Relaxed crystal structures

Pb2Bi2O5 (C2/m), relaxed in r2SCAN+rVV10:
{"group": "C2/m", "cell": {"a": 5.678, "b": 5.62, "c": 10.327, "beta": 95.96}, "sites": [["Pb", "4i", 0.2273, 0, 0.3722], ["Bi", "4i", 0.2675, 0, 0.8646], ["O", "2a", 0, 0, 0], ["O", "8j", 0.0579, 0.2431, 0.741]]}

Pb4Bi2O7 (C2/m), relaxed in r2SCAN+rVV10:
{"group": "C2/m", "cell": {"a": 5.658, "b": 5.622, "c": 15.321, "beta": 94}, "sites": [["Bi", "4i", 0.7233, 0, 0.0912], ["Pb", "4i", 0.2044, 0, 0.2505], ["Pb", "4i", 0.7355, 0, 0.4227], ["O", "2a", 0, 0, 0], ["O", "8j", 0.9262, 0.2429, 0.1743], ["O", "4h", 0, 0.25, 0.5]]}

Pb4Bi2O7 (Fmm2), relaxed in r2SCAN+rVV10:
{"group": "Fmm2", "cell": {"a": 31.471, "b": 5.633, "c": 5.653}, "sites": [["Bi", "8d", 0.0519, 0, 0], ["Pb", "8d", 0.1289, 0, 0.4577], ["Pb", "8d", 0.2125, 0, 0.9579], ["O", "4a", 0, 0, 0.2658], ["O", "16e", 0.0918, 0.2401, 0.1941], ["O", "8b", 0.25, 0.25, 0.208]]}

PbBi2O4 (R-3m), relaxed in PBE:
{"group": "R-3m", "cell": {"a": 4.001, "c": 31.283}, "sites": [["Pb", "3a", 0, 0, 0], ["Bi", "6c", 0, 0, 0.2278], ["O", "6c", 0, 0, 0.1104], ["O", "6c", 0, 0, 0.2938]]}

Pb2Bi2O4S (C2/m), relaxed in PBE:
{"group": "C2/m", "cell": {"a": 5.667, "b": 5.604, "c": 11.904, "beta": 99.77}, "sites": [["Bi", "4i", 0.6485, 0, 0.1479], ["Pb", "4i", 0.1995, 0, 0.3592], ["S", "2a", 0, 0, 0], ["O", "8j", 0.907, 0.2466, 0.2564]]}

PbBi2O5 (C2/c), relaxed in PBE:
{"group": "C2/c", "cell": {"a": 15.975, "b": 5.78, "c": 6.163, "beta": 101.16}, "sites": [["Pb", "4c", 0.25, 0.25, 0], ["Bi", "8f", 0.0828, 0.7694, 0.0682], ["O", "8f", 0.1951, 0.969, 0.196], ["O", "8f", 0.1278, 0.4053, 0.8948], ["O", "4e", 0, -0.0225, 0.25]]}

PbBi2O4 (C2/c), relaxed in PBE:
{"group": "C2/c", "cell": {"a": 18.446, "b": 5.447, "c": 5.754, "beta": 90.64}, "sites": [["Pb", "4e", 0, 0.2166, 0.25], ["Bi", "8f", 0.1634, 0.8079, 0.1772], ["O", "8f", 0.0772, 0.9807, 0.4888], ["O", "8f", 0.2125, 0.1162, 0.3371]]}

PbBi2O4 (Cmc21), relaxed in PBE:
{"group": "Cmc2_1", "cell": {"a": 17.91, "b": 5.743, "c": 5.671}, "sites": [["Pb", "4a", 0, 0.2088, 0.25], ["Bi", "8b", 0.1665, 0.8151, 0.184], ["O", "8b", 0.0797, 0.9676, 0.4879], ["O", "8b", 0.2203, 0.1059, 0.3386]]}

PbBi2O4 (Cmc21), relaxed in r2SCAN+rVV10:
{"group": "Cmc2_1", "cell": {"a": 17.736, "b": 5.075, "c": 5.499}, "sites": [["Pb", "4a", 0, 0.2372, 0.25], ["Bi", "8b", 0.1641, 0.7865, 0.1827], ["O", "8b", 0.0785, 0.9636, 0.4849], ["O", "8b", 0.2133, 0.1322, 0.3186]]}
